Relaxed crystal structures

KHSeO3 (P-1), relaxed in r2SCAN+rVV10:
{"group": "P-1", "cell": {"a": 7.192, "b": 5.715, "c": 4.713, "alpha": 90.74, "beta": 73.14, "gamma": 68.78}, "sites": [["K", "2i", 0.2382, 0.3775, 0.5792], ["Se", "2i", 0.317, 0.8212, 0.0902], ["O", "2i", 0.3579, 0.814, 0.4188], ["O", "2i", 0.1384, 0.6915, 0.1171], ["O", "2i", 0.1581, 0.1542, 0.1272], ["H", "2i", 0.044, 0.1804, 0.0341]]}

KSiO2(OH) (P21), relaxed in r2SCAN+rVV10:
{"group": "P2_1", "cell": {"a": 5.052, "b": 4.969, "c": 7.034, "beta": 116.57}, "sites": [["K", "2a", 0.6849, 0.5, 0.3273], ["Si", "2a", 0.0521, 0.0515, 0.1426], ["O", "2a", 0.0406, 0.3719, 0.0746], ["O", "2a", 0.394, 0.9851, 0.3108], ["O", "2a", 0.8479, 0.0005, 0.2556], ["H", "2a", 0.5651, 0.9981, 0.272]]}

CsSiO2(OH) (Cc), relaxed in r2SCAN+rVV10:
{"group": "Cc", "cell": {"a": 8.073, "b": 11.464, "c": 4.866, "beta": 126.85}, "sites": [["Cs", "4a", 0.5, 0.148, 0.995], ["Si", "4a", -0.0303, 0.0785, 0.0067], ["O", "4a", -0.0629, 0.0433, 0.3007], ["O", "4a", 0.2127, 0.1145, 0.2046], ["O", "4a", 0.8057, 0.1756, 0.7658], ["H", "4a", 0.2483, 0.2024, 0.2334]]}

CsHPO3 (P-1), relaxed in r2SCAN+rVV10:
{"group": "P-1", "cell": {"a": 7.676, "b": 4.923, "c": 7.42, "alpha": 60.72, "beta": 63.92, "gamma": 69.49}, "sites": [["Cs", "2i", 0.271, 0.1624, 0.2723], ["P", "2i", 0.1466, 0.9758, 0.8803], ["O", "2i", 0.2981, 0.8638, -0.0105], ["O", "2i", 0.149, 0.781, 0.7727], ["O", "2i", 0.1625, 0.3248, 0.6923], ["H", "2i", 0.1688, 0.4814, 0.7382]]}

NaSiO2(OH) (P21), relaxed in r2SCAN+rVV10:
{"group": "P2_1", "cell": {"a": 4.718, "b": 4.854, "c": 6.703, "beta": 116.91}, "sites": [["Na", "2a", 0.6626, 0.5, 0.3536], ["Si", "2a", 0.0678, 0.0533, 0.1544], ["O", "2a", 0.1396, 0.3348, 0.047], ["O", "2a", 0.4172, 0.9194, 0.3105], ["O", "2a", 0.8928, 0.118, 0.3025], ["H", "2a", 0.6158, 0.0008, 0.2994]]}

NaGeO2(OH) (P21), relaxed in r2SCAN+rVV10:
{"group": "P2_1", "cell": {"a": 4.749, "b": 5.186, "c": 6.151, "beta": 114.49}, "sites": [["Na", "2a", 0.6718, 0.5, 0.2911], ["Ge", "2a", 0.0786, -0.0033, 0.1749], ["O", "2a", 0.1554, 0.2335, -0.0054], ["O", "2a", 0.4445, 0.8643, 0.3456], ["O", "2a", 0.8955, 0.1185, 0.3376], ["H", "2a", 0.6251, 0.9743, 0.3437]]}

NaSiO2(OH) (P1), relaxed in r2SCAN+rVV10:
{"group": "P1", "cell": {"a": 4.688, "b": 4.872, "c": 6.622, "alpha": 90.19, "beta": 115.37, "gamma": 89.64}, "sites": [["Na", "1a", 0.6626, 0.5, 0.3536], ["Na", "1a", 0.3762, 0.0142, 0.6468], ["Si", "1a", 0.0928, 0.0583, 0.1539], ["Si", "1a", 0.936, 0.5522, 0.8449], ["O", "1a", 0.1617, 0.3352, 0.0383], ["O", "1a", 0.8828, 0.8369, 0.9599], ["O", "1a", 0.441, 0.9261, 0.3036], ["O", "1a", 0.5998, 0.4283, 0.6902], ["O", "1a", 0.9217, 0.1314, 0.3085], ["O", "1a", 0.1213, 0.6377, 0.6954], ["H", "1a", 0.645, 0.0103, 0.2972], ["H", "1a", 0.3223, 0.5361, 0.7019]]}

NaSiO2(OH) (P1), relaxed in optB86b-vdW:
{"group": "P1", "cell": {"a": 4.712, "b": 4.925, "c": 6.657, "alpha": 90.14, "beta": 114.9, "gamma": 89.69}, "sites": [["Na", "1a", 0.6626, 0.5, 0.3536], ["Na", "1a", 0.3747, 0.0137, 0.6494], ["Si", "1a", 0.092, 0.0542, 0.1545], ["Si", "1a", 0.9366, 0.5486, 0.8468], ["O", "1a", 0.1627, 0.3305, 0.0382], ["O", "1a", 0.881, 0.8321, 0.9624], ["O", "1a", 0.4393, 0.923, 0.3036], ["O", "1a", 0.6003, 0.4254, 0.6932], ["O", "1a", 0.9192, 0.129, 0.3093], ["O", "1a", 0.1222, 0.6351, 0.6963], ["H", "1a", 0.6454, 0.0095, 0.2966], ["H", "1a", 0.327, 0.533, 0.7047]]}
